Relaxed structures: I41/a SrZnF4(001) on Pm-3m SrMnO3(100)

1 cell of SrZnF4(001) on 1 of SrMnO3(100), with [010] along [011]; the film is strained by −1.3% and −1.3% in the plane and +1.1% along its normal. The learned potential PET-MAD placed the film on the substrate, for up to three pairs of terminations. DFT then relaxed up to 6 Å on each side of the interface, with the rest of the substrate held and the rest of the film rigid, and the same atoms of each slab alone.

The interface (28 F, 12 Mn, 36 O, 19 Sr and 7 Zn atoms), relaxed in r2SCAN+rVV10:
102
Lattice="5.358 0 0 0 5.358 0 0 0 56" pbc="T T F"
O 2.679 2.677 7.188
O 0.002 5.356 7.188
Sr 2.681 0.001 7.323
Sr 0.004 2.681 7.323
O 1.341 1.337 9.097
O 4.02 1.339 9.096
Mn 2.68 2.678 9.06
O 1.339 4.015 9.097
O 4.018 4.019 9.097
Mn 0.001 5.357 9.06
Sr 2.678 0.001 11.007
O 5.357 0 10.988
O 2.679 2.679 10.988
Sr 5.357 2.68 11.006
Mn 0 0 12.891
O 1.339 1.339 12.891
O 4.019 1.339 12.891
Mn 2.679 2.679 12.891
O 1.339 4.019 12.891
O 4.019 4.019 12.891
O 0 0 14.786
Sr 2.679 0 14.786
Sr 0 2.679 14.786
O 2.679 2.679 14.786
Mn 0 0 16.68
O 1.339 1.339 16.68
O 4.019 1.339 16.68
Mn 2.679 2.679 16.68
O 1.339 4.019 16.68
O 4.019 4.019 16.68
O 0 0 18.574
Sr 2.679 0 18.574
Sr 0 2.679 18.574
O 2.679 2.679 18.574
Mn 0 0 20.468
O 1.339 1.339 20.468
O 4.019 1.339 20.468
Mn 2.679 2.679 20.468
O 1.339 4.019 20.468
O 4.019 4.019 20.468
O 0 0 22.363
Sr 2.679 0 22.363
Sr 0 2.679 22.363
O 2.679 2.679 22.363
Mn 2.677 2.686 24.248
O 1.363 4.042 24.217
O 4.042 3.989 24.227
Mn 0.004 5.349 24.249
O 3.991 1.314 24.283
O 1.31 1.361 24.27
Sr 2.696 0.004 26.142
O 2.643 2.749 26.141
O 0 5.267 26.141
Sr 5.354 2.665 26.179
Mn 0.012 0.024 27.993
O 1.451 1.143 27.964
O 4.094 1.429 27.996
Mn 2.694 2.683 27.99
O 3.776 4.153 28.104
O 1.065 3.784 28.204
F 2.508 2.615 29.844
F 0.06 5.35 29.865
Zn 0.554 3.261 30.156
Sr 3.012 0.277 30.344
F 4.631 2.297 31.1
F 1.561 4.117 31.621
F 1.807 1.327 32.142
F 4.299 4.96 32.283
Zn 0.582 0.198 33.151
Sr 3.262 2.943 33.208
F 5.085 1.628 34.157
F 1.518 4.32 34.281
F 2.375 1.568 35.071
F 4.208 4.273 35.072
Zn 3.29 0.241 36.11
Sr 0.613 2.919 36.105
F 4.623 1.157 37.141
F 1.965 4.677 37.146
F 1.968 1.998 37.986
F 4.622 3.836 37.992
Sr 0.613 0.242 39.028
Zn 3.291 2.92 39.024
F 4.207 1.593 40.061
F 2.376 4.249 40.059
F 1.529 1.594 40.912
F 5.054 4.247 40.911
Sr 3.292 0.24 41.945
Zn 0.611 2.92 41.951
F 4.644 1.998 42.986
F 1.944 3.836 42.982
F 4.615 4.697 43.849
F 1.979 1.135 43.856
Zn 0.609 0.245 44.854
Sr 3.289 2.923 44.888
F 5.102 1.617 45.867
F 1.484 4.239 45.87
F 2.381 1.608 46.826
F 4.208 4.252 46.819
Sr 0.612 2.927 47.795
Zn 3.292 0.246 47.851
F 4.56 1.287 48.778
F 2.026 4.562 48.779

The strained slab of I41/a SrZnF4(001) alone (28 F, 7 Sr and 7 Zn atoms), relaxed in r2SCAN+rVV10:
42
Lattice="5.358 0 0 0 5.358 0 0 0 33.6" pbc="T T F"
F 4.928 4.175 7.049
F 1.649 1.64 7.05
Sr 3.285 0.225 8.028
Zn 0.607 2.906 7.979
F 4.613 1.985 9.007
F 1.97 3.815 9.003
F 1.985 1.091 9.958
F 4.603 4.704 9.952
Sr 3.288 2.902 10.939
Zn 0.609 0.224 10.966
F 5.074 1.586 11.968
F 1.505 4.221 11.97
F 2.371 1.55 12.843
F 4.204 4.255 12.844
Zn 3.286 0.223 13.883
Sr 0.609 2.901 13.877
F 4.618 1.139 14.913
F 1.961 4.659 14.918
F 1.964 1.98 15.758
F 4.618 3.817 15.764
Sr 0.608 0.224 16.8
Zn 3.287 2.902 16.796
F 4.203 1.575 17.834
F 2.372 4.231 17.832
F 1.525 1.576 18.684
F 5.05 4.229 18.684
Sr 3.288 0.222 19.717
Zn 0.607 2.902 19.723
F 4.64 1.98 20.759
F 1.939 3.818 20.754
F 1.975 1.117 21.628
F 4.611 4.679 21.621
Zn 0.605 0.227 22.626
Sr 3.284 2.905 22.66
F 5.098 1.599 23.64
F 1.48 4.22 23.642
F 2.377 1.59 24.598
F 4.204 4.233 24.591
Zn 3.288 0.228 25.623
Sr 0.607 2.909 25.567
F 4.556 1.269 26.55
F 2.022 4.544 26.551

The interface (28 F, 12 Mn, 36 O, 19 Sr and 7 Zn atoms), relaxed in r2SCAN+rVV10:
102
Lattice="5.358 0 0 0 5.358 0 0 0 56" pbc="T T F"
O 1.342 1.335 6.872
O 4.02 1.34 6.873
Mn 2.681 2.678 6.94
O 1.341 4.014 6.872
O 4.022 4.018 6.871
Mn 0.002 5.356 6.94
Sr 2.68 0.001 8.716
Sr 0.002 2.678 8.716
O 2.679 2.678 8.79
O 0.001 5.356 8.79
O 1.342 1.337 10.685
O 4.02 1.339 10.684
Mn 2.679 2.678 10.69
O 1.337 4.015 10.685
O 4.017 4.02 10.685
Mn 0.001 5.356 10.69
O 0 0 12.587
Sr 2.679 0 12.587
Sr 0 2.679 12.587
O 2.679 2.679 12.587
Mn 0 0 14.481
O 1.339 1.339 14.481
O 4.019 1.339 14.481
Mn 2.679 2.679 14.481
O 1.339 4.019 14.481
O 4.019 4.019 14.481
O 0 0 16.375
Sr 2.679 0 16.375
Sr 0 2.679 16.375
O 2.679 2.679 16.375
Mn 0 0 18.27
O 1.339 1.339 18.27
O 4.019 1.339 18.27
Mn 2.679 2.679 18.27
O 1.339 4.019 18.27
O 4.019 4.019 18.27
O 0 0 20.164
Sr 2.679 0 20.164
Sr 0 2.679 20.164
O 2.679 2.679 20.164
Mn 0 0 22.058
O 1.339 1.339 22.058
O 4.019 1.339 22.058
Mn 2.679 2.679 22.058
O 1.339 4.019 22.058
O 4.019 4.019 22.058
Sr 5.356 2.679 23.918
Sr 2.68 5.356 23.916
O 5.35 5.354 23.939
O 2.687 2.681 23.965
O 1.342 1.342 25.845
Mn 0.007 0.003 25.896
O 4.008 1.338 25.871
Mn 2.672 2.673 25.887
O 1.337 4.005 25.855
O 4.011 4.01 25.885
Sr 5.339 2.684 27.59
Sr 2.684 5.342 27.574
O 0.038 0.016 27.738
O 2.647 2.662 27.87
F 3.373 0.222 29.891
F 0.119 3.222 29.981
Sr 2.446 2.43 30.497
Zn 4.928 4.934 30.788
F 1.09 0.512 31.357
F 3.791 3.88 31.983
F 3.813 1.28 32.341
F 1.123 3.185 32.541
Zn 4.895 2.495 33.426
Sr 2.261 5.125 33.514
F 0.416 1.073 34.439
F 3.998 3.724 34.604
F 3.148 1.141 35.373
F 1.315 3.794 35.372
Zn 2.23 2.466 36.411
Sr 4.911 5.144 36.406
F 0.905 1.544 37.447
F 3.562 3.382 37.442
F 3.562 0.703 38.293
F 0.908 4.223 38.288
Sr 4.91 2.468 39.329
Zn 2.231 5.146 39.325
F 1.316 1.117 40.361
F 3.147 3.818 40.363
F 3.994 1.115 41.213
F 0.469 3.82 41.213
Sr 2.232 2.465 42.246
Zn 4.909 5.145 42.252
F 0.883 0.703 43.283
F 3.584 4.223 43.288
F 3.555 1.564 44.15
F 0.919 3.361 44.157
Zn 4.907 2.471 45.155
Sr 2.228 5.149 45.189
F 0.424 1.106 46.171
F 4.042 3.843 46.169
F 3.148 1.119 47.12
F 1.321 3.834 47.127
Sr 4.91 5.152 48.096
Zn 2.232 2.472 48.152
F 0.966 1.43 49.08
F 3.5 3.512 49.079
